Relaxed crystal structures

Si3N4 (C2/m), relaxed in r2SCAN:
{"group": "C2/m", "cell": {"a": 22.68, "b": 2.904, "c": 11.612, "beta": 118.54}, "sites": [["Si", "4i", 0.2097, 0, 0.1427], ["Si", "4i", 0.1656, 0, 0.3451], ["Si", "4i", 0.5506, 0, 0.112], ["Si", "4i", 0.5984, 0, 0.9096], ["Si", "4i", 0.3169, 0, 0.4099], ["Si", "4i", 0.8344, 0, 0.2143], ["N", "4i", 0.2295, 0, 0.3057], ["N", "4i", 0.0899, 0, 0.1978], ["N", "4i", 0.5352, 0, 0.9482], ["N", "4i", 0.6687, 0, 0.0656], ["N", "4i", 0.6687, 0, 0.4304], ["N", "4i", 0.8491, 0, 0.3772], ["N", "4i", 0.2888, 0, 0.1515], ["N", "4i", 0.8978, 0, 0.1708]]}

Si3N4 (C2/m), relaxed in r2SCAN:
{"group": "C2/m", "cell": {"a": 26.373, "b": 2.91, "c": 12.236, "beta": 87.7}, "sites": [["Si", "4i", 0.1641, 0, 0.9403], ["Si", "4i", 0.1186, 0, 0.1826], ["Si", "4i", 0.5357, 0, 0.0626], ["Si", "4i", 0.5754, 0, 0.8213], ["Si", "4i", 0.6118, 0, 0.4081], ["Si", "4i", 0.1014, 0, 0.6163], ["Si", "4i", 0.6933, 0, 0.5619], ["Si", "4i", 0.2334, 0, 0.1204], ["Si", "4i", 0.7226, 0, 0.3325], ["N", "4i", 0.1696, 0, 0.0827], ["N", "4i", 0.0644, 0, 0.107], ["N", "4i", 0.5297, 0, 0.9221], ["N", "4i", 0.6346, 0, 0.8926], ["N", "4i", 0.6143, 0, 0.2633], ["N", "4i", 0.0866, 0, 0.4721], ["N", "4i", 0.6348, 0, 0.6279], ["N", "4i", 0.0685, 0, 0.7427], ["N", "4i", 0.6759, 0, 0.4302], ["N", "4i", 0.2228, 0, 0.5963], ["N", "4i", 0.7692, 0, 0.0929], ["N", "4i", 0.222, 0, 0.2593]]}

Si3N4 (C2/m), relaxed in r2SCAN:
{"group": "C2/m", "cell": {"a": 36.182, "b": 2.909, "c": 12.416, "beta": 107.94}, "sites": [["Si", "4i", 0.1232, 0, 0.0754], ["Si", "4i", 0.0898, 0, 0.2805], ["Si", "4i", 0.5274, 0, 0.0908], ["Si", "4i", 0.5588, 0, 0.885], ["Si", "4i", 0.5924, 0, 0.5061], ["Si", "4i", 0.0844, 0, 0.7078], ["Si", "4i", 0.6541, 0, 0.7162], ["Si", "4i", 0.1768, 0, 0.3089], ["Si", "4i", 0.6803, 0, 0.521], ["Si", "4i", 0.6981, 0, 0.0728], ["Si", "4i", 0.2172, 0, 0.8843], ["Si", "4i", 0.7506, 0, 0.31], ["N", "4i", 0.1286, 0, 0.2219], ["N", "4i", 0.0487, 0, 0.1608], ["N", "4i", 0.5227, 0, 0.9461], ["N", "4i", 0.6007, 0, 0.008], ["N", "4i", 0.5885, 0, 0.3597], ["N", "4i", 0.0741, 0, 0.5539], ["N", "4i", 0.6104, 0, 0.7446], ["N", "4i", 0.057, 0, 0.8031], ["N", "4i", 0.6421, 0, 0.5737], ["N", "4i", 0.1776, 0, 0.7661], ["N", "4i", 0.7013, 0, 0.298], ["N", "4i", 0.1768, 0, 0.4458], ["N", "4i", 0.1717, 0, 0.0738], ["N", "4i", 0.7127, 0, 0.9527], ["N", "4i", 0.7443, 0, 0.1677], ["N", "4i", 0.7261, 0, 0.6253]]}

Si3N4 (P2/m), relaxed in r2SCAN:
{"group": "P2/m", "cell": {"a": 9.865, "b": 2.899, "c": 11.531, "beta": 97.59}, "sites": [["Si", "2m", 0.0756, 0, 0.0922], ["Si", "2m", 0.456, 0, 0.0954], ["Si", "2m", 0.2277, 0, 0.8612], ["Si", "2n", 0.2891, 0.5, 0.2573], ["Si", "2m", 0.1656, 0, 0.4382], ["Si", "2n", 0.0992, 0.5, 0.6467], ["N", "2m", 0.0989, 0, 0.9461], ["N", "2m", 0.3832, 0, 0.9482], ["N", "2n", 0.1381, 0.5, 0.1619], ["N", "2n", 0.4205, 0.5, 0.1712], ["N", "2m", 0.2856, 0, 0.3391], ["N", "2n", 0.2114, 0.5, 0.7742], ["N", "2n", 0.1813, 0.5, 0.5196], ["N", "2m", 1.0022, 0, 0.6379]]}

Si3N4 (C2/m), relaxed in r2SCAN:
{"group": "C2/m", "cell": {"a": 19.477, "b": 2.902, "c": 11.598, "beta": 111.67}, "sites": [["Si", "4i", 0.2081, 0, 0.2978], ["Si", "4i", 0.1557, 0, 0.0197], ["Si", "4i", 0.0095, 0, 0.1107], ["Si", "4i", 0.5844, 0, 0.3465], ["Si", "4i", 0.3217, 0, 0.1954], ["Si", "4i", 0.8453, 0, 0.4221], ["N", "4i", 0.2256, 0, 0.1636], ["N", "4i", 0.5163, 0, 0.1995], ["N", "4i", 0.0678, 0, 0.0257], ["N", "4i", 0.6641, 0, 0.312], ["N", "4i", 0.6637, 0, 0.9412], ["N", "4i", 0.8584, 0, 0.2808], ["N", "4i", 0.2959, 0, 0.4139], ["N", "4i", 0.9151, 0, 0.5702]]}

Si3N4 (P2/m), relaxed in r2SCAN:
{"group": "P2/m", "cell": {"a": 19.115, "b": 2.903, "c": 11.603, "beta": 95.48}, "sites": [["Si", "2m", 0.2195, 0, 0.9783], ["Si", "2m", 0.1743, 0, 0.2158], ["Si", "2n", 0.0532, 0.5, 0.0727], ["Si", "2n", 0.1019, 0.5, 0.832], ["Si", "2m", 0.3317, 0, 0.1654], ["Si", "2n", 0.3503, 0.5, 0.9561], ["Si", "2n", 0.3016, 0.5, 0.6351], ["Si", "2n", 0.3522, 0.5, 0.3983], ["Si", "2n", 0.4907, 0.5, 0.6032], ["Si", "2m", 0.4184, 0, 0.7799], ["Si", "2n", 0.1934, 0.5, 0.4471], ["Si", "2m", 0.1712, 0, 0.6555], ["N", "2m", 0.2404, 0, 0.1259], ["N", "2m", 0.0946, 0, 0.1278], ["N", "2n", 0.0366, 0.5, 0.9207], ["N", "2n", 0.1765, 0.5, 0.9323], ["N", "2n", 0.1782, 0.5, 0.2987], ["N", "2n", 0.3658, 0.5, 0.1073], ["N", "2m", 0.3029, 0, 0.9273], ["N", "2n", 0.417, 0.5, 0.8624], ["N", "2n", 0.285, 0.5, 0.4871], ["N", "2m", 0.484, 0, 0.6867], ["N", "2n", 0.4355, 0.5, 0.473], ["N", "2m", 0.3434, 0, 0.6826], ["N", "2m", 0.3452, 0, 0.3135], ["N", "2m", 0.1588, 0, 0.5036], ["N", "2n", 0.2185, 0.5, 0.6845], ["N", "2m", 0.1049, 0, 0.748]]}

Si3N4 (C2/m), relaxed in r2SCAN:
{"group": "C2/m", "cell": {"a": 26.509, "b": 2.906, "c": 12.029, "beta": 85.1}, "sites": [["Si", "4i", 0.178, 0, 0.9463], ["Si", "4i", 0.1124, 0, 0.1887], ["Si", "4i", 0.5311, 0, 0.0711], ["Si", "4i", 0.5887, 0, 0.8438], ["Si", "4i", 0.6079, 0, 0.4165], ["Si", "4i", 0.088, 0, 0.6296], ["Si", "4i", 0.68, 0, 0.5858], ["Si", "4i", 0.2246, 0, 0.1542], ["Si", "4i", 0.7267, 0, 0.368], ["N", "4i", 0.1663, 0, 0.0909], ["N", "4i", 0.0579, 0, 0.1193], ["N", "4i", 0.5336, 0, 0.9253], ["N", "4i", 0.1226, 0, 0.8756], ["N", "4i", 0.7142, 0, 0.9156], ["N", "4i", 0.6086, 0, 0.2717], ["N", "4i", 0.0809, 0, 0.4833], ["N", "4i", 0.5702, 0, 0.7021], ["N", "4i", 0.1532, 0, 0.6379], ["N", "4i", 0.6704, 0, 0.4448], ["N", "4i", 0.7217, 0, 0.2288], ["N", "4i", 0.7419, 0, 0.6054]]}

Si3N4 (C2/m), relaxed in r2SCAN:
{"group": "C2/m", "cell": {"a": 19.947, "b": 2.902, "c": 11.825, "beta": 97.94}, "sites": [["Si", "4i", 0.2429, 0, 0.8152], ["Si", "4i", 0.3346, 0, 0.6441], ["Si", "4i", 0.8703, 0, 0.8549], ["Si", "4i", 0.6187, 0, 0.7639], ["Si", "4i", 0.1745, 0, 0.5828], ["Si", "4i", 0.0312, 0, 0.9158], ["N", "4i", 0.2508, 0, 0.6692], ["N", "4i", 0.8718, 0, 0.7066], ["N", "4i", 0.3263, 0, 0.8809], ["N", "4i", 0.7005, 0, 0.8427], ["N", "4i", 0.1159, 0, 0.6829], ["N", "4i", 0.6633, 0, 0.5015], ["N", "4i", 0.9473, 0, 0.9356], ["N", "4i", 0.5568, 0, 0.8522]]}

Si3N4 (C2/m), relaxed in PBEsol:
{"group": "C2/m", "cell": {"a": 36.272, "b": 2.914, "c": 12.433, "beta": 107.9}, "sites": [["Si", "4i", 0.1227, 0, 0.0752], ["Si", "4i", 0.09, 0, 0.2813], ["Si", "4i", 0.5277, 0, 0.0906], ["Si", "4i", 0.5586, 0, 0.8841], ["Si", "4i", 0.5925, 0, 0.5069], ["Si", "4i", 0.0846, 0, 0.7078], ["Si", "4i", 0.6545, 0, 0.7168], ["Si", "4i", 0.1767, 0, 0.3072], ["Si", "4i", 0.6801, 0, 0.52], ["Si", "4i", 0.6979, 0, 0.0747], ["Si", "4i", 0.2176, 0, 0.8863], ["Si", "4i", 0.751, 0, 0.3106], ["N", "4i", 0.1285, 0, 0.2217], ["N", "4i", 0.049, 0, 0.161], ["N", "4i", 0.5225, 0, 0.9453], ["N", "4i", 0.6003, 0, 0.0076], ["N", "4i", 0.5885, 0, 0.3605], ["N", "4i", 0.074, 0, 0.5544], ["N", "4i", 0.6107, 0, 0.7459], ["N", "4i", 0.0568, 0, 0.802], ["N", "4i", 0.6422, 0, 0.5739], ["N", "4i", 0.1782, 0, 0.7669], ["N", "4i", 0.7014, 0, 0.2967], ["N", "4i", 0.1765, 0, 0.4444], ["N", "4i", 0.1713, 0, 0.0746], ["N", "4i", 0.7128, 0, 0.9546], ["N", "4i", 0.7443, 0, 0.168], ["N", "4i", 0.7259, 0, 0.6241]]}
